Relaxed point defects in MnMo2B4 (Immm)

Each is one defect in a periodic cell, named by the atoms that it adds and removes. Nearby atoms may have rearranged, and its site needn't be the most stable one. Unless it was free, the lattice is the bulk crystal's, which may come from another functional.

One interstitial H atom (B16HMn4Mo8, net moment 0.2 μB), relaxed in r2SCAN with the lattice free:
29
Lattice="-0.0005 -6.2772 0.0025 -6.1308 3.1381 -0.0008 -13.7932 14.1255 -6.9294" pbc="T T T"
B -12.256 6.272 -6.071
B -15.318 9.415 -6.063
B -12.256 9.416 -6.08
B -15.339 12.55 -6.064
B -13.813 6.274 -5.148
B -10.71 6.275 -5.137
B -13.797 9.414 -5.1
B -10.726 9.413 -5.091
Mo -12.266 4.68 -4.427
Mo -9.192 4.704 -4.396
Mo -9.192 7.843 -4.394
Mo -12.265 7.866 -4.433
H -12.262 6.276 -3.473
Mo -10.723 3.142 -2.552
Mo -7.689 3.142 -2.51
Mo -10.698 6.279 -2.518
Mo -7.664 6.28 -2.547
B -9.194 1.57 -1.851
B -6.129 1.541 -1.805
B -9.193 4.709 -1.849
B -6.127 4.739 -1.809
B -4.592 -1.562 -0.88
B -7.669 1.564 -0.874
B -4.593 1.564 -0.879
B -7.665 4.715 -0.875
Mn -3.057 -3.142 -0.003
Mn -6.135 -0.002 -0.012
Mn -3.064 -0.001 -0.003
Mn -6.135 3.136 -0.014
